Relaxed structures from a DFT study of In on Al's site at the prismatic stacking fault on (11-20) in AlN (P63mc)

They can include metastable forms and reference structures, such as a clean host or a free molecule. Learned potentials proposed many of the starting structures, and made any amorphous part.

A guest at one site (Al119InN120), relaxed in r2SCAN:
240
Lattice="9.9579 0 0 0 10.7633 0 -2.4895 0 23.4933" pbc="T T T"
Al 0.01 0.899 0.707
N 3.091 0.899 0.713
Al 4.99 0.899 0.714
N 8.069 0.899 0.713
N 0.601 4.49 0.708
Al 2.5 4.489 0.713
N 5.58 4.489 0.713
Al 7.479 4.489 0.713
Al 0.011 6.282 0.712
N 3.091 6.281 0.715
Al 4.99 6.282 0.715
N 8.069 6.282 0.715
N 0.601 9.87 0.713
Al 2.5 9.869 0.715
N 5.58 9.869 0.715
Al 7.479 9.869 0.715
N 0.601 1.801 2.251
Al 2.501 1.799 2.261
N 5.58 1.799 2.263
Al 7.478 1.8 2.262
Al 0.011 3.594 2.258
N 3.091 3.592 2.265
Al 4.99 3.592 2.265
N 8.069 3.593 2.265
N 0.601 7.182 2.262
Al 2.501 7.181 2.266
N 5.58 7.18 2.267
Al 7.479 7.181 2.266
Al 0.011 8.974 2.266
N 3.09 8.974 2.268
Al 4.99 8.973 2.268
N 8.069 8.974 2.269
Al 0.009 0.902 3.794
N 3.093 0.903 3.81
Al 4.991 0.901 3.814
N 8.068 0.903 3.813
N 0.602 4.496 3.805
Al 2.501 4.493 3.815
N 5.58 4.491 3.817
Al 7.479 4.494 3.815
Al 0.011 6.288 3.814
N 3.09 6.286 3.819
Al 4.99 6.284 3.819
N 8.069 6.288 3.82
N 0.6 9.874 3.817
Al 2.501 9.874 3.818
N 5.579 9.871 3.82
Al 7.479 9.874 3.82
N 0.599 1.802 5.328
Al 2.499 1.801 5.358
N 5.582 1.798 5.365
Al 7.479 1.805 5.364
Al 0.013 3.597 5.352
N 3.09 3.596 5.369
Al 4.99 3.591 5.369
N 8.07 3.599 5.369
N 0.602 7.193 5.363
Al 2.502 7.188 5.37
N 5.58 7.182 5.372
Al 7.478 7.19 5.371
Al 0.012 8.98 5.374
N 3.089 8.98 5.373
Al 4.989 8.974 5.374
N 8.07 8.984 5.378
Al 0.005 0.901 6.867
N 3.1 0.9 6.901
Al 4.984 0.885 6.905
N 8.062 0.917 6.927
N 0.603 4.521 6.885
Al 2.5 4.511 6.913
N 5.582 4.487 6.919
Al 7.477 4.51 6.913
Al 0.006 6.294 6.906
N 3.095 6.298 6.923
Al 4.991 6.279 6.923
N 8.066 6.302 6.925
N 0.594 9.869 6.941
Al 2.496 9.88 6.927
N 5.584 9.86 6.93
Al 7.481 9.882 6.932
N 0.681 1.904 8.276
Al 2.548 1.833 8.447
Al 0.014 3.628 8.424
N 5.535 1.795 8.46
Al 7.418 1.839 8.458
N 3.107 3.623 8.47
Al 4.986 3.587 8.477
N 8.075 3.604 8.465
N 0.605 7.154 8.468
Al 2.498 7.197 8.483
N 5.589 7.167 8.482
Al 7.482 7.204 8.49
Al 0.015 8.939 8.507
Al 4.984 8.947 8.482
N 3.098 8.977 8.473
N 8.076 8.992 8.494
Al 4.99 0.892 10.011
N 3.068 0.956 10.01
N 7.864 0.995 10.02
In 0.032 1.051 10.026
N 0.604 4.406 10
N 5.593 4.421 10.006
Al 2.506 4.487 10.004
Al 7.489 4.485 10.004
Al 0.02 6.281 10.01
N 3.097 6.342 10.01
Al 4.996 6.276 10.008
N 8.081 6.341 10.009
Al 2.518 9.835 10.027
N 5.562 9.792 10.015
Al 7.451 9.872 10.016
N 0.649 9.656 10.075
N 5.541 0.944 11.838
Al 7.426 0.884 11.845
N 3.097 4.411 11.81
N 8.079 4.413 11.81
Al 0.016 4.481 11.816
Al 4.996 4.481 11.812
N 0.612 6.324 11.817
Al 2.509 6.268 11.817
N 5.589 6.336 11.813
Al 7.485 6.269 11.813
Al 0.024 9.824 11.842
N 3.119 9.778 11.828
N 8.075 9.812 11.814
Al 4.994 9.85 11.825
Al 2.555 0.858 11.858
N 0.684 0.858 12.001
N 0.603 3.583 13.345
Al 2.499 3.557 13.338
N 5.589 3.594 13.341
Al 7.48 3.563 13.336
Al 0.012 7.173 13.346
N 3.1 7.153 13.346
Al 4.992 7.188 13.339
N 8.077 7.157 13.34
Al 2.499 8.932 13.347
Al 7.485 8.942 13.338
Al 0.006 1.801 13.403
N 3.108 1.785 13.374
Al 4.986 1.814 13.362
N 8.069 1.778 13.351
N 0.608 8.943 13.374
N 5.595 8.967 13.351
N 0.599 0.892 14.943
Al 2.497 0.88 14.915
N 5.583 0.897 14.906
Al 7.478 0.879 14.909
Al 0.009 4.484 14.902
N 3.089 4.469 14.894
Al 4.988 4.489 14.896
N 8.069 4.47 14.893
N 0.601 6.27 14.901
Al 2.5 6.259 14.899
N 5.58 6.279 14.895
Al 7.478 6.262 14.896
Al 0.012 9.862 14.911
N 3.09 9.851 14.899
Al 4.99 9.869 14.9
N 8.071 9.852 14.896
N 5.579 3.586 16.446
Al 7.478 3.581 16.448
N 3.091 7.166 16.447
Al 4.991 7.172 16.447
N 8.07 7.167 16.445
N 5.58 8.966 16.449
Al 7.48 8.961 16.449
Al 0.009 1.791 16.475
N 3.093 1.787 16.458
Al 4.991 1.791 16.455
N 8.068 1.788 16.454
N 0.601 3.583 16.452
Al 2.501 3.579 16.45
Al 0.012 7.169 16.451
N 0.602 8.961 16.459
Al 2.501 8.96 16.452
N 0.602 0.891 18.018
Al 2.501 0.891 18.009
N 5.58 0.893 18.006
Al 7.478 0.891 18.005
N -1.889 4.481 18
Al 0.011 4.483 18.003
N 3.09 4.481 18.001
Al 4.99 4.483 18
N 0.601 6.274 18.004
Al 2.501 6.273 18.001
N 5.58 6.276 18.001
Al 7.479 6.274 18
N -1.889 9.862 18.001
Al 0.011 9.862 18.007
N 3.091 9.861 18.003
Al 4.99 9.863 18.002
N -1.889 1.793 19.554
Al 0.01 1.793 19.561
N 3.091 1.793 19.557
Al 4.99 1.793 19.555
N 0.601 3.585 19.555
Al 2.501 3.585 19.554
N 5.58 3.586 19.552
Al 7.479 3.586 19.552
N -1.889 7.174 19.551
Al 0.011 7.173 19.554
N 3.091 7.173 19.552
Al 4.99 7.174 19.552
N 0.601 8.965 19.558
Al 2.5 8.966 19.555
N 5.58 8.967 19.554
Al 7.479 8.966 19.553
N 0.601 0.895 21.11
Al 2.501 0.896 21.107
N 5.58 0.896 21.106
Al 7.479 0.896 21.104
N -1.889 4.486 21.102
Al 0.011 4.485 21.105
N 3.091 4.485 21.104
Al 4.99 4.485 21.103
N 0.601 6.278 21.106
Al 2.5 6.278 21.105
N 5.58 6.278 21.105
Al 7.479 6.278 21.103
N -1.889 9.866 21.104
Al 0.011 9.866 21.107
N 3.091 9.866 21.106
Al 4.99 9.866 21.105
N -1.888 1.797 22.652
Al 0.011 1.796 22.657
N 3.091 1.796 22.656
Al 4.989 1.796 22.655
N 0.601 3.589 22.656
Al 2.5 3.589 22.656
N 5.58 3.589 22.655
Al 7.479 3.589 22.653
N -1.889 7.178 22.654
Al 0.011 7.177 22.656
N 3.09 7.177 22.656
Al 4.99 7.177 22.656
N 0.601 8.97 22.658
Al 2.5 8.97 22.658
N 5.58 8.97 22.657
Al 7.479 8.97 22.656

A guest at one site (Al119InN120), relaxed in r2SCAN:
240
Lattice="9.9579 0 0 0 10.7633 0 -2.4895 0 23.4933" pbc="T T T"
Al 0.011 0.895 0.709
N 3.091 0.896 0.711
Al 4.99 0.896 0.713
N 8.07 0.896 0.712
N 0.602 4.486 0.698
Al 2.501 4.485 0.708
N 5.58 4.486 0.71
Al 7.479 4.485 0.709
Al 0.011 6.279 0.707
N 3.091 6.278 0.712
Al 4.99 6.279 0.713
N 8.07 6.278 0.712
N 0.602 9.867 0.71
Al 2.501 9.866 0.713
N 5.58 9.867 0.714
Al 7.479 9.866 0.713
Al 0.009 3.585 2.241
N 0.602 1.793 2.259
Al 2.502 1.794 2.262
N 5.58 1.793 2.265
Al 7.479 1.793 2.264
N 3.094 3.585 2.256
Al 4.991 3.586 2.26
N 8.068 3.585 2.259
N 0.602 7.178 2.256
Al 2.501 7.175 2.263
N 5.58 7.175 2.266
Al 7.48 7.176 2.264
Al 0.012 8.97 2.26
N 3.091 8.968 2.264
Al 4.99 8.968 2.266
N 8.07 8.969 2.265
Al 0.012 0.896 3.811
N 3.091 0.896 3.813
Al 4.991 0.895 3.817
N 8.071 0.898 3.818
N 0.601 4.482 3.775
Al 2.5 4.482 3.805
N 5.583 4.482 3.811
Al 7.48 4.485 3.811
Al 0.014 6.276 3.804
N 3.091 6.276 3.816
Al 4.99 6.275 3.817
N 8.071 6.277 3.815
N 0.602 9.87 3.81
Al 2.502 9.867 3.816
N 5.581 9.865 3.818
Al 7.479 9.868 3.817
Al 0.012 3.59 5.319
N 0.602 7.188 5.344
N 0.596 1.787 5.375
Al 2.501 1.791 5.368
N 5.586 1.786 5.373
Al 7.484 1.794 5.374
N 3.099 3.579 5.351
Al 4.987 3.577 5.356
N 8.066 3.592 5.373
Al 2.5 7.18 5.366
N 5.583 7.172 5.37
Al 7.48 7.177 5.367
Al 0.009 8.963 5.353
N 3.095 8.97 5.367
Al 4.993 8.965 5.37
N 8.068 8.971 5.37
N 0.667 4.565 6.756
Al 0.011 0.835 6.907
N 3.101 0.888 6.908
Al 4.986 0.873 6.914
N 8.067 0.9 6.932
Al 2.537 4.507 6.892
N 5.536 4.482 6.911
Al 7.423 4.504 6.903
Al 0.011 6.297 6.89
N 3.099 6.305 6.926
Al 4.985 6.282 6.923
N 8.065 6.281 6.924
N 0.601 9.817 6.914
N 5.583 9.848 6.929
Al 2.5 9.864 6.92
Al 7.479 9.865 6.926
N 0.68 1.574 8.48
Al 2.541 1.772 8.485
N 5.545 1.763 8.482
Al 7.426 1.784 8.488
In 0.004 3.545 8.466
N 3.074 3.59 8.476
Al 4.986 3.564 8.485
N 7.859 3.596 8.482
N 0.605 7.147 8.475
Al 2.499 7.194 8.487
N 5.591 7.163 8.483
Al 7.484 7.189 8.487
Al 0.015 8.929 8.487
Al 4.99 8.944 8.488
N 3.096 8.977 8.481
N 8.08 8.972 8.481
Al 0.017 0.82 10.019
N 3.11 0.94 10.025
Al 4.992 0.876 10.019
N 8.078 0.948 10.004
N 5.535 4.432 10.026
Al 2.555 4.5 10.034
Al 7.424 4.504 10.032
Al 0.029 6.303 10.042
Al 4.99 6.295 10.022
N 8.081 6.339 10.015
N 3.102 6.366 10.024
N 0.61 9.739 10.04
Al 2.508 9.848 10.022
N 5.591 9.789 10.018
Al 7.486 9.853 10.015
N 0.687 4.496 10.139
N 0.607 0.939 11.818
Al 2.505 0.884 11.82
Al 7.489 0.889 11.815
N 5.594 0.954 11.818
N 3.11 4.449 11.845
N 8.07 4.433 11.823
Al 4.991 4.51 11.839
Al 2.495 6.293 11.83
Al 7.493 6.293 11.827
N 5.599 6.358 11.822
Al 0.019 9.843 11.838
N 3.102 9.794 11.827
N 8.079 9.797 11.821
Al 4.997 9.863 11.824
Al 0.01 4.529 11.87
N 0.599 6.392 11.854
Al 0.012 1.815 13.334
N 3.095 1.788 13.341
Al 4.989 1.817 13.335
N 8.077 1.787 13.34
Al 2.5 3.572 13.345
Al 7.477 3.568 13.343
Al 4.99 7.203 13.347
Al 7.476 8.954 13.348
N 0.606 3.599 13.362
N 5.587 3.599 13.35
Al 0.005 7.217 13.375
N 3.1 7.173 13.358
N 8.073 7.176 13.361
N 0.611 8.988 13.374
Al 2.502 8.95 13.353
N 5.587 8.983 13.354
N 0.6 0.914 14.897
Al 2.498 0.893 14.898
N 5.578 0.911 14.893
Al 7.477 0.893 14.896
Al 0.008 4.496 14.912
N 3.089 4.479 14.903
Al 4.986 4.496 14.902
N 8.068 4.48 14.898
N 0.6 6.288 14.911
Al 2.499 6.271 14.905
N 5.578 6.287 14.899
Al 7.475 6.271 14.905
Al 0.008 9.888 14.912
N 3.091 9.866 14.902
Al 4.988 9.883 14.902
N 8.068 9.866 14.9
N 3.09 1.795 16.448
Al 4.989 1.8 16.448
N 8.068 1.796 16.446
N 5.579 3.593 16.449
Al 7.478 3.588 16.45
N 5.579 8.975 16.449
Al 0.01 1.801 16.45
N 0.601 3.593 16.456
Al 2.5 3.588 16.453
Al 0.01 7.183 16.459
N 3.09 7.178 16.452
Al 4.989 7.182 16.451
N 8.068 7.178 16.451
N 0.6 8.976 16.454
Al 2.5 8.971 16.452
Al 7.478 8.971 16.451
N 0.6 0.9 18.001
Al 2.5 0.899 18
N 5.579 0.9 17.999
Al 7.479 0.899 17.999
N -1.889 4.488 18
Al 0.01 4.489 18.005
N 3.09 4.488 18.003
Al 4.989 4.489 18.001
N 0.601 6.282 18.006
Al 2.5 6.28 18.003
N 5.579 6.282 18.002
Al 7.478 6.281 18.002
N -1.889 9.87 18.002
Al 0.01 9.871 18.005
N 3.09 9.869 18.003
Al 4.989 9.871 18.002
Al 7.479 3.589 19.55
N -1.889 1.796 19.55
Al 0.011 1.797 19.552
N 3.09 1.796 19.552
Al 4.989 1.796 19.551
N 0.601 3.589 19.553
Al 2.5 3.589 19.553
N 5.58 3.589 19.551
N -1.889 7.179 19.552
Al 0.01 7.179 19.556
N 3.09 7.179 19.554
Al 4.989 7.179 19.553
N 0.601 8.971 19.554
Al 2.5 8.971 19.554
N 5.58 8.971 19.552
Al 7.479 8.971 19.552
N 0.601 0.897 21.103
Al 2.5 0.898 21.103
N 5.58 0.898 21.102
Al 7.479 0.898 21.101
N -1.888 4.487 21.099
Al 0.011 4.487 21.103
N 3.091 4.487 21.103
Al 4.989 4.486 21.102
N 0.601 6.279 21.105
Al 2.5 6.28 21.104
N 5.58 6.279 21.103
Al 7.479 6.28 21.102
N -1.889 9.869 21.103
Al 0.011 9.868 21.105
N 3.091 9.869 21.105
Al 4.99 9.868 21.104
Al 7.479 3.588 22.646
N -1.889 1.795 22.652
Al 0.011 1.795 22.654
N 3.091 1.795 22.655
Al 4.99 1.794 22.654
N 0.602 3.587 22.651
Al 2.501 3.588 22.653
N 5.58 3.587 22.652
N -1.888 7.178 22.651
Al 0.011 7.177 22.655
N 3.091 7.177 22.656
Al 4.99 7.177 22.654
N 0.601 8.969 22.655
Al 2.501 8.97 22.656
N 5.58 8.97 22.655
Al 7.479 8.97 22.653

A guest at one site (Al119InN120), relaxed in r2SCAN:
240
Lattice="9.9579 0 0 0 10.7633 0 -2.4895 0 23.4933" pbc="T T T"
Al 0.009 0.896 0.69
N 3.092 0.896 0.703
Al 4.99 0.897 0.707
N 8.067 0.896 0.706
N 0.601 4.489 0.702
Al 2.5 4.486 0.709
N 5.579 4.486 0.711
Al 7.479 4.486 0.71
Al 0.011 6.281 0.707
N 3.09 6.279 0.711
Al 4.99 6.279 0.712
N 8.069 6.28 0.712
N 0.601 9.868 0.706
Al 2.501 9.868 0.709
N 5.579 9.867 0.711
Al 7.478 9.867 0.711
N 0.6 1.795 2.225
Al 2.499 1.793 2.253
N 5.582 1.794 2.259
Al 7.479 1.796 2.258
Al 0.012 3.588 2.251
N 3.089 3.587 2.263
Al 4.989 3.587 2.263
N 8.07 3.588 2.262
N 0.601 7.183 2.256
Al 2.501 7.178 2.262
N 5.579 7.178 2.264
Al 7.478 7.179 2.263
Al 0.011 8.973 2.259
N 3.089 8.971 2.261
Al 4.989 8.97 2.264
N 8.07 8.973 2.266
Al 0.01 0.905 3.771
N 3.097 0.89 3.798
Al 4.985 0.891 3.804
N 8.064 0.903 3.82
N 0.6 4.504 3.79
Al 2.499 4.492 3.812
N 5.582 4.486 3.814
Al 7.479 4.488 3.813
Al 0.008 6.279 3.8
N 3.094 6.282 3.813
Al 4.992 6.278 3.816
N 8.066 6.282 3.816
N 0.594 9.866 3.821
Al 2.498 9.866 3.816
N 5.584 9.864 3.818
Al 7.482 9.868 3.821
N 0.665 1.885 5.21
Al 2.537 1.814 5.343
Al 0.011 3.62 5.341
N 5.534 1.8 5.361
Al 7.425 1.809 5.354
N 3.097 3.614 5.373
Al 4.985 3.602 5.371
N 8.064 3.59 5.372
N 0.6 7.139 5.36
Al 2.5 7.17 5.369
N 5.582 7.166 5.375
Al 7.48 7.172 5.375
Al 0.011 8.923 5.359
N 3.098 8.96 5.358
Al 4.986 8.956 5.363
N 8.065 8.972 5.381
In 0.013 0.887 6.931
N 3.06 0.907 6.932
Al 4.981 0.889 6.929
N 7.857 0.908 6.933
N 0.595 4.466 6.93
Al 2.496 4.496 6.929
N 5.583 4.478 6.932
Al 7.48 4.492 6.929
Al 0.013 6.263 6.929
N 3.087 6.29 6.932
Al 4.987 6.27 6.929
N 8.071 6.285 6.932
N 0.669 9.664 6.932
Al 2.538 9.839 6.929
N 5.534 9.84 6.932
Al 7.422 9.853 6.929
Al 2.536 1.833 8.525
N 5.543 1.794 8.5
Al 7.426 1.828 8.513
Al 0.01 3.602 8.522
N 3.104 3.619 8.489
Al 4.986 3.583 8.495
N 8.072 3.596 8.489
N 0.609 7.136 8.499
Al 2.5 7.191 8.497
N 5.59 7.16 8.485
Al 7.48 7.193 8.491
Al 0.012 8.906 8.507
Al 4.986 8.937 8.503
N 3.106 8.968 8.503
N 8.074 8.979 8.478
N 0.672 1.879 8.657
N 3.112 0.948 10.032
Al 4.994 0.887 10.026
N 8.071 0.962 10.014
N 5.594 4.426 10.018
N 0.611 4.455 10.031
Al 2.505 4.5 10.017
Al 7.487 4.494 10.017
Al 0.015 6.282 10.032
N 3.105 6.347 10.021
Al 4.999 6.278 10.017
N 8.077 6.349 10.02
N 0.603 9.803 10.014
N 5.596 9.799 10.017
Al 2.504 9.866 10.017
Al 7.49 9.867 10.011
Al 0.012 0.905 10.063
N 0.614 0.939 11.847
Al 2.51 0.882 11.829
Al 7.483 0.887 11.823
N 5.591 0.952 11.825
N 3.1 4.423 11.82
N 8.081 4.426 11.82
Al 0.019 4.497 11.829
Al 4.995 4.489 11.82
Al 2.508 6.28 11.824
N 5.59 6.343 11.821
Al 7.484 6.278 11.823
N 0.612 6.353 11.833
N 3.099 9.792 11.822
N 8.082 9.799 11.817
Al 0.02 9.856 11.827
Al 4.996 9.861 11.82
Al 0.01 1.813 13.35
N 3.099 1.783 13.348
Al 4.99 1.814 13.34
N 8.076 1.784 13.345
N 0.608 3.594 13.347
Al 2.501 3.564 13.338
N 5.587 3.595 13.343
Al 7.479 3.566 13.337
Al 4.99 7.196 13.342
N 8.076 7.167 13.349
Al 2.5 8.943 13.344
Al 7.479 8.947 13.34
N 5.588 8.976 13.347
Al 0.009 7.198 13.351
N 3.1 7.165 13.351
N 0.609 8.974 13.355
N 0.601 0.904 14.902
Al 2.499 0.886 14.9
N 5.58 0.903 14.895
Al 7.477 0.887 14.897
Al 0.009 4.493 14.899
N 3.09 4.475 14.894
Al 4.988 4.493 14.896
N 8.069 4.476 14.893
N 0.601 6.283 14.9
Al 2.499 6.266 14.899
N 5.58 6.284 14.895
Al 7.477 6.267 14.898
Al 0.009 9.877 14.901
N 3.09 9.858 14.896
Al 4.988 9.875 14.897
N 8.069 9.859 14.894
Al 0.011 1.796 16.45
N 3.091 1.791 16.446
Al 4.99 1.796 16.446
N 8.069 1.791 16.444
N 0.601 3.589 16.446
Al 2.501 3.584 16.447
N 5.58 3.589 16.444
Al 7.479 3.584 16.445
Al 0.011 7.177 16.449
N 3.09 7.172 16.446
Al 4.99 7.177 16.447
N 8.069 7.173 16.445
N 0.601 8.97 16.447
Al 2.5 8.965 16.447
N 5.58 8.97 16.445
Al 7.479 8.966 16.445
N 0.601 0.896 17.999
Al 2.5 0.895 17.998
N 5.579 0.896 17.997
Al 7.479 0.895 17.995
N -1.889 4.484 17.996
Al 0.011 4.486 17.998
N 3.09 4.484 17.998
Al 4.989 4.485 17.997
N 0.601 6.278 18
Al 2.5 6.277 17.999
N 5.58 6.278 17.998
Al 7.479 6.277 17.997
N -1.889 9.865 17.997
Al 0.011 9.867 17.999
N 3.09 9.865 17.998
Al 4.99 9.867 17.997
N -1.889 1.794 19.544
Al 0.011 1.794 19.548
N 3.09 1.794 19.548
Al 4.989 1.794 19.548
N 0.601 3.587 19.549
Al 2.5 3.587 19.549
N 5.579 3.587 19.548
Al 7.479 3.587 19.547
N -1.889 7.176 19.548
N 3.09 7.175 19.55
Al 4.989 7.176 19.549
N 0.601 8.968 19.549
Al 2.5 8.968 19.55
N 5.58 8.968 19.549
Al 7.479 8.968 19.548
Al 0.011 7.176 19.55
N 0.601 0.896 21.098
Al 2.5 0.896 21.099
N 5.579 0.896 21.098
Al 7.478 0.896 21.093
N -1.889 4.486 21.097
Al 0.011 4.485 21.1
N 3.09 4.485 21.1
Al 4.989 4.485 21.1
N 0.601 6.278 21.101
Al 2.5 6.278 21.101
N 5.579 6.278 21.101
Al 7.479 6.278 21.099
N -1.889 9.867 21.098
Al 0.011 9.866 21.1
N 3.09 9.867 21.101
Al 4.989 9.866 21.1
N -1.888 1.796 22.638
Al 0.011 1.795 22.648
N 3.09 1.795 22.65
Al 4.989 1.795 22.649
Al 7.479 3.589 22.647
N -1.889 7.177 22.649
Al 7.479 8.968 22.649
N 0.601 3.588 22.651
Al 2.5 3.588 22.652
N 5.579 3.588 22.651
Al 0.011 7.176 22.652
N 3.09 7.176 22.653
Al 4.989 7.176 22.652
N 0.601 8.968 22.651
Al 2.5 8.969 22.653
N 5.579 8.969 22.652

A guest at one site (Al119InN120), relaxed in r2SCAN:
240
Lattice="9.9579 0 0 0 10.7633 0 -2.4895 0 23.4933" pbc="T T T"
Al 0.011 0.899 0.706
N 3.09 0.897 0.708
Al 4.99 0.896 0.711
N 8.07 0.898 0.712
N 0.601 4.485 0.672
Al 2.499 4.482 0.7
N 5.582 4.484 0.706
Al 7.48 4.485 0.705
Al 0.013 6.278 0.698
N 3.09 6.276 0.71
Al 4.99 6.277 0.711
N 8.07 6.278 0.709
N 0.601 9.873 0.703
Al 2.502 9.867 0.709
N 5.58 9.867 0.711
Al 7.478 9.868 0.71
Al 0.011 3.594 2.217
N 3.098 3.578 2.245
N 0.601 7.193 2.238
Al 0.008 8.969 2.246
N 0.595 1.792 2.268
Al 2.499 1.79 2.263
N 5.584 1.79 2.266
Al 7.482 1.793 2.268
Al 4.986 3.581 2.251
N 8.065 3.591 2.267
Al 2.499 7.18 2.259
N 5.582 7.176 2.262
Al 7.479 7.176 2.261
N 3.094 8.97 2.26
Al 4.992 8.968 2.263
N 8.067 8.97 2.263
N 0.667 4.575 3.653
Al 0.011 0.849 3.806
N 3.098 0.884 3.803
Al 4.986 0.883 3.81
N 8.065 0.894 3.826
Al 2.538 4.501 3.79
N 5.534 4.49 3.807
Al 7.425 4.496 3.801
Al 0.012 6.31 3.789
N 3.098 6.301 3.819
Al 4.986 6.292 3.819
N 8.065 6.276 3.818
N 0.6 9.828 3.806
Al 2.5 9.857 3.816
N 5.582 9.856 3.821
Al 7.48 9.858 3.822
N 0.667 1.593 5.38
Al 2.538 1.756 5.378
N 5.535 1.769 5.38
Al 7.425 1.769 5.378
In 0.016 3.583 5.377
N 3.061 3.589 5.38
Al 4.984 3.583 5.379
N 7.858 3.589 5.38
N 0.595 7.158 5.38
Al 2.499 7.177 5.379
N 5.584 7.171 5.38
Al 7.483 7.173 5.379
Al 0.014 8.956 5.378
N 3.088 8.973 5.38
Al 4.99 8.965 5.379
N 8.072 8.967 5.38
Al 0.009 0.838 6.948
Al 4.984 0.873 6.944
N 8.065 0.9 6.93
N 3.097 6.307 6.939
Al 4.984 6.283 6.936
N 8.065 6.283 6.939
N 5.582 9.848 6.937
Al 2.498 9.864 6.939
Al 7.478 9.866 6.933
N 3.098 0.889 6.953
Al 2.536 4.51 6.965
N 5.534 4.483 6.951
Al 7.423 4.505 6.953
Al 0.01 6.3 6.966
N 0.6 9.819 6.952
N 0.665 4.566 7.104
N 0.603 1.781 8.483
Al 2.499 1.81 8.495
N 5.592 1.781 8.487
Al 7.482 1.813 8.49
Al 0.01 3.567 8.541
N 3.106 3.585 8.508
Al 4.986 3.559 8.509
N 8.072 3.599 8.486
N 0.609 7.181 8.518
Al 2.499 7.199 8.502
N 5.59 7.166 8.494
Al 7.48 7.196 8.501
Al 0.008 8.945 8.514
Al 4.992 8.946 8.498
N 3.102 8.977 8.495
N 8.075 8.978 8.492
Al 0.019 0.897 10.019
Al 4.997 0.894 10.015
N 3.1 0.96 10.018
N 8.081 0.963 10.014
N 5.594 4.418 10.023
Al 2.506 4.478 10.028
Al 7.488 4.485 10.022
Al 0.021 6.268 10.028
N 3.099 6.334 10.017
Al 4.996 6.271 10.016
N 8.082 6.337 10.018
N 0.613 9.812 10.022
N 5.591 9.805 10.016
Al 2.509 9.871 10.017
Al 7.485 9.872 10.016
N 0.611 4.405 10.059
Al 2.507 0.895 11.821
Al 7.487 0.897 11.819
N 0.612 0.965 11.822
N 5.591 0.962 11.818
N 3.105 4.423 11.827
N 8.078 4.424 11.826
Al 0.015 4.491 11.842
Al 4.999 4.489 11.824
N 0.613 6.344 11.828
Al 2.508 6.275 11.823
N 5.59 6.344 11.818
Al 7.486 6.277 11.821
N 3.101 9.805 11.82
N 8.08 9.807 11.818
Al 0.018 9.874 11.823
Al 4.997 9.871 11.819
Al 0.011 1.817 13.342
N 3.099 1.786 13.346
Al 4.99 1.816 13.338
N 8.077 1.787 13.345
Al 2.502 3.566 13.343
N 5.588 3.596 13.348
Al 7.478 3.566 13.342
Al 0.011 7.202 13.343
N 3.099 7.169 13.346
Al 4.99 7.199 13.338
N 8.077 7.17 13.345
Al 2.501 8.949 13.339
N 0.609 8.981 13.346
N 5.588 8.98 13.344
Al 7.48 8.95 13.337
N 0.61 3.596 13.357
N 0.601 0.905 14.895
Al 2.499 0.887 14.896
N 5.58 0.905 14.892
Al 7.478 0.888 14.895
Al 0.01 4.497 14.902
N 3.091 4.479 14.896
Al 4.988 4.496 14.897
N 8.07 4.479 14.894
N 0.601 6.288 14.895
Al 2.499 6.27 14.896
N 5.58 6.287 14.892
Al 7.478 6.27 14.895
Al 0.01 9.878 14.897
N 3.091 9.86 14.893
Al 4.989 9.877 14.895
N 8.069 9.86 14.892
Al 0.012 1.797 16.446
N 3.091 1.792 16.444
Al 4.99 1.797 16.444
N 8.069 1.793 16.442
N 0.602 3.59 16.446
Al 2.501 3.586 16.446
N 5.58 3.59 16.443
Al 7.479 3.586 16.444
Al 0.011 7.18 16.446
N 3.091 7.175 16.444
Al 4.99 7.179 16.444
N 8.07 7.175 16.442
N 0.601 8.973 16.444
Al 2.501 8.968 16.445
N 5.58 8.972 16.443
Al 7.48 8.968 16.444
N 0.601 0.898 17.996
Al 2.501 0.896 17.996
N 5.58 0.898 17.996
Al 7.479 0.896 17.994
N -1.888 4.486 17.993
Al 0.011 4.487 17.996
N 3.091 4.485 17.997
Al 4.99 4.487 17.995
N 0.601 6.28 17.997
Al 2.501 6.278 17.996
N 5.58 6.28 17.996
Al 7.479 6.278 17.994
N -1.888 9.867 17.995
Al 0.011 9.868 17.996
N 3.091 9.867 17.997
Al 4.99 9.868 17.996
N -1.889 1.794 19.545
Al 0.011 1.795 19.547
N 3.091 1.794 19.548
Al 4.99 1.794 19.548
N 0.602 3.587 19.545
Al 2.501 3.587 19.547
N 5.58 3.587 19.546
Al 7.479 3.587 19.541
N -1.888 7.177 19.544
Al 0.011 7.177 19.547
N 3.091 7.177 19.548
Al 4.99 7.177 19.547
N 0.601 8.97 19.547
Al 2.501 8.969 19.548
N 5.58 8.97 19.547
Al 7.48 8.969 19.546
N 0.601 0.896 21.098
Al 2.501 0.896 21.1
N 5.58 0.896 21.099
Al 7.48 0.896 21.096
N -1.888 4.487 21.086
Al 0.012 4.485 21.095
N 3.091 4.486 21.097
Al 4.989 4.486 21.096
N 0.601 6.278 21.099
Al 2.501 6.279 21.099
N 5.58 6.278 21.099
Al 7.48 6.279 21.094
N -1.888 9.867 21.096
Al 0.011 9.867 21.099
N 3.091 9.867 21.1
Al 4.99 9.867 21.099
N -1.888 1.795 22.646
Al 0.012 1.794 22.649
N 0.603 3.586 22.644
Al 2.502 3.587 22.648
N 5.578 3.586 22.647
Al 7.478 3.586 22.63
N -1.888 7.179 22.643
Al 7.48 8.971 22.647
N 3.09 1.793 22.652
Al 4.989 1.793 22.651
Al 0.011 7.176 22.65
N 3.09 7.176 22.652
Al 4.99 7.176 22.651
N 0.601 8.969 22.651
Al 2.501 8.969 22.652
N 5.58 8.97 22.652
